Relaxed structures from a DFT study of Ga on Ge's site next to P on Ge's site in Ge (Fd-3m); at the measured lattice

They can include metastable forms, forms that only their symmetry keeps from distorting, and reference structures, such as a clean host or a free molecule. Many lattices were held, and may come from another functional. Learned potentials proposed many of the starting structures, and made any amorphous part.

A supercell with the defect (1 Ga, 62 Ge and 1 P atoms), relaxed in r2SCAN:
64
Lattice="-11.3141 0.0001 0 -0.0001 11.3155 0 0 0 -11.3156" pbc="T T T"
Ge -10.64 0.704 -10.629
Ge -4.941 0.68 -10.608
Ge -7.775 3.539 -10.611
Ge -2.097 3.523 -10.618
Ge -10.605 6.373 -10.607
Ge -4.953 6.361 -10.61
Ge -7.794 9.189 -10.604
Ge -2.117 9.22 -10.635
Ge -6.356 2.126 -9.202
Ge -0.683 2.124 -9.189
Ge -3.535 4.943 -9.205
Ge -9.191 4.953 -9.195
Ge -6.365 7.78 -9.194
Ge -0.718 7.796 -9.21
Ge -9.206 10.626 -9.207
Ge -3.529 10.584 -9.19
Ge -7.778 0.699 -7.775
Ge -2.121 0.709 -7.791
Ge -10.607 3.541 -7.773
Ge -4.949 3.538 -7.781
Ge -7.78 6.366 -7.78
Ge -2.117 6.369 -7.784
Ge -10.605 9.192 -7.789
Ge -4.953 9.195 -7.775
Ge -9.201 2.123 -6.355
Ge -3.532 2.122 -6.375
Ge -6.365 4.953 -6.367
Ge -0.703 4.95 -6.364
Ge -9.191 7.781 -6.367
Ge -3.535 7.791 -6.357
Ge -6.356 10.602 -6.357
Ge -0.705 10.611 -6.378
Ge -2.135 3.535 -4.95
Ge -10.607 6.359 -4.956
Ge -4.949 6.366 -4.952
Ge -7.776 9.196 -4.954
Ge -10.614 0.679 -4.932
Ge -4.948 0.725 -4.947
Ge -7.781 3.535 -4.949
Ge -2.097 9.203 -4.937
Ge -6.377 2.118 -3.532
Ge -0.741 2.103 -3.518
Ge -9.201 4.941 -3.536
Ge -3.532 4.96 -3.536
Ge -6.356 7.788 -3.54
Ge -0.683 7.775 -3.538
Ge -9.191 10.581 -3.527
Ge -3.523 10.637 -3.518
Ge -7.793 0.702 -2.116
P -2.136 0.718 -2.132
Ge -10.614 3.517 -2.094
Ge -4.948 3.532 -2.139
Ge -7.778 6.361 -2.114
Ge -2.122 6.377 -2.123
Ge -10.64 9.214 -2.119
Ge -4.941 9.194 -2.094
Ge -9.191 2.113 -0.679
Ge -3.523 2.104 -0.735
Ge -6.356 4.943 -0.701
Ge -0.705 4.964 -0.709
Ge -9.206 7.793 -0.724
Ge -3.53 7.775 -0.683
Ge -6.377 10.605 -0.703
Ga -0.729 10.637 -0.735

A supercell with the defect (1 Ga, 62 Ge and 1 P atoms), relaxed in HSE06:
64
Lattice="-11.3141 0.0001 0 -0.0001 11.3155 0 0 0 -11.3156" pbc="T T T"
Ge -10.638 0.707 -10.627
Ge -4.94 0.679 -10.609
Ge -7.775 3.539 -10.61
Ge -2.097 3.522 -10.618
Ge -10.605 6.373 -10.606
Ge -4.954 6.36 -10.609
Ge -7.794 9.189 -10.603
Ge -2.12 9.218 -10.633
Ge -6.355 2.126 -9.203
Ge -0.683 2.125 -9.189
Ge -3.534 4.943 -9.205
Ge -9.191 4.954 -9.195
Ge -6.365 7.781 -9.194
Ge -0.718 7.796 -9.21
Ge -9.205 10.626 -9.206
Ge -3.53 10.584 -9.189
Ge -7.778 0.699 -7.775
Ge -2.122 0.708 -7.791
Ge -10.607 3.541 -7.772
Ge -4.95 3.537 -7.781
Ge -7.78 6.365 -7.78
Ge -2.118 6.368 -7.783
Ge -10.605 9.191 -7.788
Ge -4.954 9.195 -7.774
Ge -9.201 2.123 -6.355
Ge -3.532 2.122 -6.375
Ge -6.365 4.953 -6.367
Ge -0.703 4.95 -6.364
Ge -9.191 7.781 -6.368
Ge -3.534 7.791 -6.357
Ge -6.355 10.603 -6.357
Ge -0.705 10.611 -6.379
Ge -10.607 6.358 -4.955
Ge -4.949 6.366 -4.951
Ge -7.775 9.196 -4.954
Ge -10.614 0.679 -4.932
Ge -4.949 0.725 -4.946
Ge -7.781 3.535 -4.949
Ge -2.136 3.535 -4.95
Ge -2.097 9.203 -4.936
Ge -6.377 2.119 -3.532
Ge -0.742 2.104 -3.518
Ge -9.201 4.941 -3.537
Ge -3.532 4.961 -3.536
Ge -6.355 7.789 -3.54
Ge -0.683 7.774 -3.539
Ge -9.19 10.581 -3.529
Ge -3.521 10.64 -3.517
Ge -7.793 0.702 -2.116
P -2.14 0.722 -2.137
Ge -10.615 3.517 -2.094
Ge -4.949 3.532 -2.139
Ge -7.778 6.36 -2.114
Ge -2.122 6.376 -2.122
Ge -10.638 9.212 -2.121
Ge -4.94 9.195 -2.094
Ge -9.19 2.115 -0.679
Ge -3.522 2.103 -0.738
Ge -6.355 4.943 -0.702
Ge -0.705 4.964 -0.71
Ge -9.205 7.792 -0.724
Ge -3.53 7.775 -0.683
Ge -6.376 10.605 -0.703
Ga -0.731 10.64 -0.739

A supercell with the defect (1 Ga, 62 Ge and 1 P atoms), relaxed in PBEsol:
64
Lattice="-11.3141 0.0001 0 -0.0001 11.3155 0 0 0 -11.3156" pbc="T T T"
Ge -10.644 0.702 -10.63
Ge -4.941 0.679 -10.607
Ge -7.776 3.539 -10.611
Ge -2.096 3.522 -10.618
Ge -10.604 6.373 -10.607
Ge -4.953 6.36 -10.609
Ge -7.795 9.188 -10.603
Ge -2.113 9.223 -10.638
Ge -6.355 2.127 -9.202
Ge -0.682 2.125 -9.19
Ge -3.534 4.942 -9.206
Ge -9.19 4.953 -9.195
Ge -6.365 7.78 -9.194
Ge -0.716 7.798 -9.212
Ge -9.207 10.626 -9.208
Ge -3.528 10.583 -9.19
Ge -7.778 0.698 -7.775
Ge -2.122 0.709 -7.793
Ge -10.607 3.541 -7.772
Ge -4.949 3.538 -7.78
Ge -7.78 6.365 -7.78
Ge -2.118 6.37 -7.785
Ge -10.604 9.191 -7.788
Ge -4.953 9.195 -7.775
Ge -9.201 2.122 -6.354
Ge -3.531 2.122 -6.375
Ge -6.365 4.953 -6.367
Ge -0.704 4.952 -6.366
Ge -9.19 7.782 -6.367
Ge -3.534 7.792 -6.356
Ge -6.355 10.602 -6.356
Ge -0.705 10.612 -6.38
Ge -2.135 3.535 -4.95
Ge -10.607 6.357 -4.955
Ge -4.949 6.366 -4.952
Ge -7.776 9.196 -4.953
Ge -10.614 0.677 -4.931
Ge -4.948 0.724 -4.946
Ge -7.781 3.534 -4.949
Ge -2.096 9.204 -4.937
Ge -6.378 2.118 -3.531
Ge -0.742 2.102 -3.517
Ge -9.201 4.94 -3.536
Ge -3.531 4.96 -3.536
Ge -6.355 7.789 -3.541
Ge -0.682 7.775 -3.539
Ge -9.191 10.579 -3.526
Ge -3.522 10.638 -3.517
Ge -7.794 0.701 -2.115
P -2.136 0.717 -2.132
Ge -10.615 3.516 -2.092
Ge -4.948 3.531 -2.139
Ge -7.778 6.36 -2.113
Ge -2.123 6.378 -2.124
Ge -10.645 9.216 -2.116
Ge -4.941 9.193 -2.093
Ge -9.191 2.112 -0.678
Ge -3.522 2.103 -0.736
Ge -6.355 4.943 -0.701
Ge -0.705 4.966 -0.711
Ge -9.207 7.794 -0.725
Ge -3.529 7.776 -0.682
Ge -6.377 10.605 -0.703
Ga -0.733 10.644 -0.742

A supercell with the defect (1 Ga, 62 Ge and 1 P atoms), relaxed in RPBE:
64
Lattice="-11.3141 0.0001 0 -0.0001 11.3155 0 0 0 -11.3156" pbc="T T T"
Ge -10.643 0.703 -10.63
Ge -4.94 0.679 -10.608
Ge -7.774 3.54 -10.611
Ge -2.096 3.522 -10.619
Ge -10.604 6.373 -10.607
Ge -4.954 6.36 -10.609
Ge -7.795 9.188 -10.603
Ge -2.114 9.223 -10.638
Ge -6.355 2.126 -9.202
Ge -0.682 2.125 -9.188
Ge -3.534 4.942 -9.206
Ge -9.19 4.953 -9.195
Ge -6.365 7.78 -9.194
Ge -0.717 7.797 -9.212
Ge -9.207 10.627 -9.208
Ge -3.529 10.583 -9.189
Ge -7.778 0.699 -7.775
Ge -2.122 0.709 -7.793
Ge -10.606 3.542 -7.771
Ge -4.949 3.538 -7.78
Ge -7.78 6.366 -7.78
Ge -2.118 6.37 -7.785
Ge -10.604 9.192 -7.788
Ge -4.954 9.194 -7.774
Ge -9.202 2.121 -6.353
Ge -3.532 2.122 -6.375
Ge -6.365 4.953 -6.367
Ge -0.705 4.951 -6.365
Ge -9.19 7.781 -6.367
Ge -3.534 7.792 -6.355
Ge -6.355 10.603 -6.356
Ge -0.705 10.612 -6.38
Ge -2.134 3.535 -4.95
Ge -10.606 6.357 -4.956
Ge -4.949 6.366 -4.952
Ge -7.775 9.196 -4.954
Ge -10.614 0.678 -4.93
Ge -4.948 0.725 -4.946
Ge -7.78 3.535 -4.949
Ge -2.096 9.204 -4.936
Ge -6.378 2.117 -3.531
Ge -0.743 2.101 -3.516
Ge -9.202 4.939 -3.535
Ge -3.532 4.96 -3.536
Ge -6.354 7.788 -3.54
Ge -0.682 7.774 -3.54
Ge -9.191 10.578 -3.526
Ge -3.522 10.639 -3.516
Ge -7.794 0.702 -2.116
P -2.139 0.72 -2.135
Ge -10.615 3.515 -2.092
Ge -4.948 3.531 -2.139
Ge -7.778 6.36 -2.114
Ge -2.122 6.378 -2.124
Ge -10.644 9.215 -2.117
Ge -4.94 9.194 -2.093
Ge -9.19 2.112 -0.677
Ge -3.522 2.102 -0.737
Ge -6.355 4.943 -0.702
Ge -0.705 4.966 -0.711
Ge -9.207 7.794 -0.726
Ge -3.529 7.775 -0.681
Ge -6.377 10.605 -0.703
Ga -0.736 10.646 -0.744
